Relaxed structures from a DFT study of one Hf atom on free-standing monolayer 1H-TaS2 with two S vacancies, one in each face and as close as they can be

They can include metastable forms and reference structures, such as a clean host or a free molecule. Learned potentials proposed many of the starting structures, and made any amorphous part.

A slab (HfS30Ta16, net moment 2 μB), relaxed in rev-vdW-DF2:
47
Lattice="13.3021 0 0 -6.6511 11.52 0 0 0 17" pbc="T T F"
S 6.65 -0.001 6.649
S 8.309 2.84 6.646
S 3.326 5.736 6.618
S 9.978 5.745 6.612
S 6.635 5.76 6.613
S 5.04 8.657 6.615
S 8.26 8.651 6.621
S -3.365 11.507 6.609
S 3.357 11.501 6.604
S 1.628 2.798 6.67
S 4.978 2.85 6.661
S 11.665 2.813 6.672
S -0.001 5.707 6.657
S -1.664 8.602 6.653
S 1.659 8.602 6.663
Ta 1.566 0.845 8.136
Ta 11.726 0.856 8.122
Ta 6.654 9.681 8.144
Ta 4.96 0.911 8.206
Ta 8.353 0.915 8.205
Ta 0.009 3.793 8.242
Ta 3.329 3.851 8.19
Ta 6.665 3.874 8.195
Ta 9.932 3.856 8.181
Ta -1.674 6.66 8.204
Ta 1.68 6.65 8.209
Ta 4.978 6.694 8.191
Ta 8.307 6.662 8.185
Ta -3.37 9.601 8.178
Ta -0.006 9.601 8.208
Ta 3.377 9.595 8.18
S 4.984 2.85 9.741
S -1.684 8.611 9.743
S 1.679 8.614 9.74
S 5.053 8.685 9.732
S 8.249 8.675 9.72
S 1.719 2.808 9.837
S 8.308 2.844 9.75
S 11.564 2.82 9.814
S -0.004 5.717 9.79
S 3.349 5.745 9.783
S 9.955 5.748 9.774
S 6.64 5.773 9.771
S -3.448 11.483 9.764
S 0.002 11.515 9.775
S 3.451 11.484 9.764
Hf -0.024 1.228 10.396

A slab (HfS30Ta16, net moment 2 μB), relaxed in rev-vdW-DF2:
47
Lattice="13.3021 0 0 -6.6511 11.52 0 0 0 17" pbc="T T F"
S 4.424 9.09 6.149
S 10.044 0.269 7.081
S -1.653 3.03 7.173
S 1.755 2.987 7.241
S 1.539 8.583 7.157
S 3.295 0.026 7.31
S 6.655 0.079 7.266
S -0.011 5.841 7.289
S -1.709 8.689 7.308
S 5.038 2.902 7.406
S 8.298 2.963 7.351
S 9.87 5.878 7.39
S 6.663 5.832 7.596
S 3.485 5.897 7.561
Ta 5.824 8.106 7.618
S 8.074 8.883 7.62
Ta 3.313 9.7 8.368
Ta 11.77 1.143 8.624
Ta 8.383 0.953 8.8
Ta 1.675 1.107 8.752
Ta 0.03 3.886 8.796
Ta 0.003 9.678 8.796
Ta 5.019 0.95 8.894
Ta 9.994 3.894 8.874
Ta 1.628 6.732 8.883
Ta -1.681 6.767 8.89
Ta 3.376 3.84 8.959
Ta 6.684 3.777 9.034
Ta -3.276 9.63 8.952
Ta 8.42 6.753 9.148
Ta 5.054 6.249 9.569
Hf 6.921 10.032 9.638
S 4.926 8.62 9.885
S 1.814 8.754 10.233
S 3.657 11.446 10.167
S -1.574 2.803 10.338
S 1.611 2.837 10.413
S -0.018 5.775 10.423
S -1.558 8.702 10.445
S 0.097 11.519 10.407
S 3.141 0.05 10.451
S 4.987 2.784 10.533
S 8.453 2.786 10.458
S -3.209 5.718 10.545
S 3.086 5.666 10.707
S -4.788 8.638 10.791
S 6.896 5.604 10.851

A slab (HfS30Ta16, net moment 2 μB), relaxed in rev-vdW-DF2:
47
Lattice="13.3021 0 0 -6.6511 11.52 0 0 0 17" pbc="T T F"
S 9.732 0.225 6.571
S -1.694 2.959 6.65
S 1.757 3.036 6.663
S 0.021 5.831 6.749
S 1.665 8.643 6.684
S -3.428 11.463 6.747
S 6.541 0.046 6.775
S -1.701 8.629 6.769
S 5.011 2.891 6.905
S 8.239 2.962 6.879
S 9.893 5.797 6.901
S 5.551 10.402 6.916
S 3.632 6.08 7.052
S 8.144 8.595 7.072
S 6.683 5.758 7.15
Ta 5.721 7.981 7.254
Ta 11.645 1.02 8.048
Ta 3.269 9.78 8.063
Ta 1.725 1.18 8.189
Ta 0.014 3.859 8.247
Ta 8.24 0.975 8.337
Ta -0.028 9.64 8.288
Ta 4.884 0.928 8.373
Ta 9.98 3.839 8.391
Ta 3.367 3.866 8.429
Ta -1.635 6.715 8.36
Ta 1.649 6.75 8.36
Ta -3.254 9.531 8.424
Ta 6.636 3.759 8.584
Ta 8.427 6.676 8.678
Hf 7.032 9.903 9.033
Ta 5.096 6.2 9.177
S 4.971 8.648 9.537
S 10.108 0.052 9.73
S -1.549 2.738 9.782
S 1.765 8.74 9.79
S 1.614 2.861 9.884
S 0.002 5.74 9.887
S -1.568 8.646 9.933
S -3.688 11.466 9.913
S -0.05 11.487 9.907
S 4.899 2.753 10.027
S 8.416 2.774 9.996
S -3.151 5.654 10.04
S 3.051 5.705 10.206
S -4.736 8.53 10.309
S 6.944 5.553 10.429

A slab (HfS30Ta16, net moment 2 μB), relaxed in rev-vdW-DF2:
47
Lattice="13.3021 0 0 -6.6511 11.52 0 0 0 17" pbc="T T F"
S 5.161 7.62 6.12
S 6.229 11.218 6.639
Ta 4.643 9.524 7.246
S 3.223 5.601 7.322
S 7.015 5.58 7.317
S -1.554 2.847 7.427
S 1.751 2.779 7.542
S 5.04 2.752 7.516
S 8.418 2.773 7.518
S -3.138 5.722 7.495
S 0.064 5.763 7.475
S 9.926 0.026 7.557
S -1.641 8.64 7.639
S 1.911 8.691 7.616
S -0.01 11.48 7.586
S -3.681 11.3 7.664
Ta 5.108 6.508 8.478
Hf 7.141 10.148 8.63
Ta 11.822 0.958 8.898
Ta 0.095 3.847 9.039
Ta 3.439 3.816 9.044
Ta 6.747 3.762 9.03
Ta 1.724 6.66 9.035
Ta 10.093 3.753 9.059
Ta 8.523 6.342 9.127
Ta -1.527 6.676 9.137
Ta 5.026 0.893 9.167
Ta 8.294 0.95 9.164
Ta 0.073 9.619 9.181
Ta 1.755 1.173 9.316
Ta -3.027 9.686 9.382
Ta 3.104 9.836 9.517
S 5.24 8.709 9.55
S -4.925 8.53 10.143
S 3.583 5.896 10.4
S 6.618 5.773 10.45
S -1.463 2.76 10.572
S 5.075 2.897 10.633
S 8.393 2.877 10.659
S -3.169 5.628 10.728
S 0.141 5.705 10.659
S 6.688 0.005 10.759
S 10.236 0.227 10.758
S 1.782 3.029 10.764
S -1.483 8.548 10.822
S 1.684 8.496 10.808
S 3.353 0.053 10.88

A slab (HfS30Ta16, net moment 2 μB), relaxed in rev-vdW-DF2:
47
Lattice="13.3021 0 0 -6.6511 11.52 0 0 0 17" pbc="T T F"
S 3.271 0.029 6.621
S 1.657 2.816 6.617
S -1.646 2.851 6.604
S 4.965 2.88 6.613
S 8.328 2.893 6.649
S 3.329 5.76 6.616
S 9.96 5.751 6.648
S 8.289 8.67 6.608
S -0.003 11.517 6.614
S 10.032 0 6.672
S 0.016 5.771 6.662
S 6.657 5.773 6.658
S -1.647 8.648 6.656
S 1.691 8.656 6.658
S 5.024 8.698 6.671
Ta 1.576 0.906 8.145
Ta 11.757 0.926 8.123
Ta 6.685 9.73 8.134
Ta 5.014 0.982 8.186
Ta 8.264 0.976 8.182
Ta 0.013 3.789 8.181
Ta 6.609 3.805 8.195
Ta 10.02 3.819 8.204
Ta 3.33 3.852 8.192
Ta -1.682 6.71 8.209
Ta 1.716 6.729 8.209
Ta 4.965 6.695 8.189
Ta 8.324 6.757 8.206
Ta -3.366 9.629 8.178
Ta 0.031 9.63 8.205
Ta 3.353 9.606 8.243
S 3.244 0.027 9.722
S 1.64 2.791 9.732
S 8.325 2.892 9.748
S 0.015 5.748 9.742
S 6.659 5.769 9.743
S -1.665 8.661 9.742
S 6.633 0.015 9.775
S 9.975 0.084 9.816
S -1.586 2.78 9.764
S 4.956 2.871 9.771
S 3.334 5.737 9.784
S 9.964 5.75 9.775
S 5.062 8.615 9.835
S 1.682 8.654 9.791
S -5.035 8.753 9.763
Hf 5.56 10.913 10.395

A slab (HfS30Ta16, net moment 2 μB), relaxed in rev-vdW-DF2:
47
Lattice="13.3021 0 0 -6.6511 11.52 0 0 0 17" pbc="T T F"
S 9.545 0.2 6.607
S -4.798 8.528 6.623
S 5.233 10.327 6.616
S -1.683 2.921 6.76
S 1.641 8.493 6.798
Hf -5.651 10.88 6.812
S 8.198 2.982 6.944
S 0.017 5.684 6.922
S 9.914 5.738 6.93
S -1.632 8.601 6.898
S 6.528 0.028 6.953
S 1.593 2.594 7.144
S 4.94 2.889 7.107
S 6.52 6.003 7.149
S -3.286 11.507 7.052
S 3.4 5.694 7.223
Ta 6.234 8.4 7.67
Ta 11.4 0.952 8.066
Ta 3.219 9.699 8.115
Ta 8.263 0.962 8.454
Ta -0.051 3.803 8.496
Ta 9.929 3.817 8.465
Ta 1.603 6.631 8.547
Ta -1.671 6.672 8.477
Ta -3.212 9.473 8.511
Ta 0.016 9.601 8.452
Ta 6.659 3.857 8.621
Ta 8.476 6.723 8.575
Ta 4.98 0.947 8.653
Ta 3.284 3.699 8.715
Ta 1.906 0.873 8.992
Ta 4.995 6.279 9.16
S -5.631 9.823 9.186
S 4.861 8.586 9.624
S 3.421 11.458 9.817
S 11.638 2.625 9.875
S 1.753 8.667 9.914
S 8.358 2.834 10.079
S -3.263 5.715 10.107
S -0.064 5.682 10.082
S -1.594 8.565 10.053
S 0.068 11.453 10.09
S 5.019 2.845 10.224
S 1.496 2.815 10.28
S -3.124 11.299 10.328
S 3.061 5.632 10.362
S 6.895 5.673 10.393

A slab (HfS30Ta16, net moment 2 μB), relaxed in rev-vdW-DF2:
47
Lattice="13.3021 0 0 -6.6511 11.52 0 0 0 17" pbc="T T F"
Hf -5.609 10.882 6.605
S 6.635 0.011 7.235
S 3.28 0.072 7.17
S 1.548 2.774 7.234
S 8.296 2.859 7.235
S 9.939 5.732 7.231
S 3.3 5.752 7.224
S 6.602 5.764 7.243
S -1.723 8.645 7.211
S 8.21 8.598 7.184
S 5.003 8.753 7.236
S 10.027 0.022 7.276
S 11.618 2.789 7.281
S 4.941 2.879 7.257
S -0.054 5.733 7.252
S 1.638 8.655 7.261
Ta 4.98 0.949 8.815
Ta 8.271 0.969 8.819
Ta -0.042 3.779 8.823
Ta 3.25 3.82 8.793
Ta 6.661 3.828 8.808
Ta 9.909 3.846 8.82
Ta -1.719 6.724 8.799
Ta 1.631 6.698 8.789
Ta 4.95 6.75 8.793
Ta 8.288 6.664 8.818
Ta -3.378 9.614 8.763
Ta -0.065 9.611 8.798
Ta 3.338 9.633 8.825
Ta 1.504 0.92 8.869
Ta 11.686 0.907 8.865
Ta 6.585 9.716 8.876
S 4.934 2.878 10.344
S 3.303 5.75 10.349
S 1.618 8.639 10.342
S 8.25 8.687 10.332
S -3.434 11.514 10.34
S 9.994 0.023 10.393
S 1.615 2.842 10.394
S 11.602 2.817 10.386
S 8.28 2.866 10.391
S -0.049 5.756 10.352
S 6.597 5.769 10.359
S 9.943 5.76 10.387
S -1.733 8.65 10.352
S 4.974 8.655 10.395
S -0.04 11.515 10.38

A slab (HfS30Ta16, net moment 2 μB), relaxed in rev-vdW-DF2:
47
Lattice="13.3021 0 0 -6.6511 11.52 0 0 0 17" pbc="T T F"
S 9.993 0.024 6.608
S 1.616 2.843 6.605
S 11.604 2.817 6.612
S 8.282 2.869 6.607
S -0.048 5.758 6.649
S 6.599 5.77 6.643
S 9.943 5.761 6.615
S -1.734 8.653 6.647
S 4.974 8.657 6.605
S -0.039 11.514 6.62
S 4.935 2.88 6.653
S 3.302 5.751 6.653
S 1.619 8.642 6.656
S 8.248 8.69 6.666
S -3.43 11.515 6.66
Ta 1.506 0.92 8.128
Ta 11.684 0.909 8.134
Ta 6.586 9.718 8.125
Ta 4.982 0.954 8.185
Ta 8.269 0.974 8.181
Ta -0.043 3.779 8.176
Ta 3.251 3.818 8.207
Ta 6.659 3.822 8.192
Ta 9.913 3.843 8.18
Ta -1.718 6.729 8.202
Ta 1.63 6.703 8.212
Ta 8.291 6.672 8.182
Ta 4.951 6.751 8.207
Ta -3.38 9.613 8.236
Ta -0.063 9.609 8.202
Ta 3.338 9.633 8.176
S 10.027 0.023 9.724
S 11.619 2.789 9.72
S 4.941 2.881 9.745
S -0.053 5.733 9.748
S 1.638 8.657 9.741
S 6.635 0.011 9.764
S 3.282 0.074 9.827
S 1.549 2.775 9.765
S 8.297 2.862 9.766
S 9.939 5.733 9.767
S 3.299 5.753 9.774
S 6.603 5.764 9.754
S -1.724 8.646 9.789
S 8.21 8.6 9.818
S 5.002 8.753 9.764
Hf -5.606 10.886 10.395

A slab (HfS30Ta16, net moment 2 μB), relaxed in rev-vdW-DF2:
47
Lattice="13.3021 0 0 -6.6511 11.52 0 0 0 17" pbc="T T F"
S 5.097 7.832 6.251
S 6.807 5.494 7.125
S 1.732 2.99 7.2
S -3.196 5.595 7.207
S 3.242 5.708 7.239
S -3.233 11.519 7.221
S 5.08 2.747 7.344
S 0.05 5.775 7.304
S -1.563 8.599 7.284
S 8.434 2.67 7.389
S -1.58 2.766 7.37
S 3.598 11.263 7.49
S -6.544 11.504 7.543
S 0.067 11.465 7.47
S 1.762 8.69 7.567
Ta 5.434 9.515 7.712
S 7.956 8.712 8.129
Ta 5.106 6.587 8.514
Ta 1.814 1.174 8.734
Ta 8.437 6.409 8.689
Ta -3.194 9.614 8.722
Ta 3.44 3.828 8.836
Ta 6.734 3.73 8.876
Ta 10.07 3.741 8.92
Ta 0.043 3.882 8.868
Ta -1.646 6.675 8.865
Ta 1.651 6.676 8.936
Ta 8.414 0.842 9.032
Ta 4.944 0.86 8.962
Ta -0.016 9.579 9.034
Ta 11.776 1.013 9.072
Ta 3.161 9.676 9.391
Hf 7.18 10.379 9.898
S 5.279 8.638 10.044
S 3.493 5.835 10.316
S 6.704 5.78 10.269
S 1.741 2.925 10.402
S 9.978 5.734 10.417
S 8.373 2.822 10.49
S -1.536 2.906 10.545
S 5.043 2.854 10.454
S 0.002 5.734 10.481
S -1.811 8.582 10.45
S -3.702 11.317 10.492
S -0.021 11.493 10.563
S 10.156 0.083 10.749
S 1.557 8.496 10.705

A slab (HfS30Ta16, net moment 2 μB), relaxed in rev-vdW-DF2:
47
Lattice="13.3021 0 0 -6.6511 11.52 0 0 0 17" pbc="T T F"
S 7.027 10.444 6.097
Hf 0.114 1.162 6.871
S 4.705 8.36 7.249
S 11.646 2.761 7.496
S 6.702 5.68 7.538
S 3.348 11.464 7.501
S 1.799 2.782 7.611
S 8.363 2.77 7.602
S 0.046 5.646 7.59
S 3.366 5.601 7.579
S -3.25 5.666 7.552
S -1.638 8.547 7.628
S 1.606 8.55 7.575
S 0.024 11.457 7.63
S 5.074 2.751 7.675
S -3.363 11.428 7.71
Ta 6.202 9.859 8.263
Ta 3.319 9.545 9.042
Ta 11.694 0.793 9.142
Ta 0.007 3.721 9.133
Ta 8.407 6.392 9.14
Ta 1.727 6.624 9.138
Ta 5.028 6.681 9.058
Ta 8.396 0.842 9.172
Ta 10.019 3.731 9.152
Ta 3.41 3.751 9.208
Ta 6.765 3.789 9.179
Ta -1.61 6.59 9.179
S 8.14 8.782 9.192
Ta 0.049 9.557 9.203
Ta 5.046 0.823 9.252
Ta 1.713 0.905 9.332
Ta -2.967 9.61 9.316
S 5.195 8.744 10.371
S 11.724 2.707 10.697
S 5.094 2.811 10.749
S 8.401 2.778 10.728
S 0.08 5.631 10.699
S 3.439 5.722 10.692
S 6.684 5.766 10.711
S 1.761 8.548 10.689
S 3.425 11.396 10.703
S 1.712 2.804 10.76
S 10.039 5.642 10.753
S 0.1 11.454 10.779
S -1.544 8.477 10.854
S -3.337 11.446 10.903
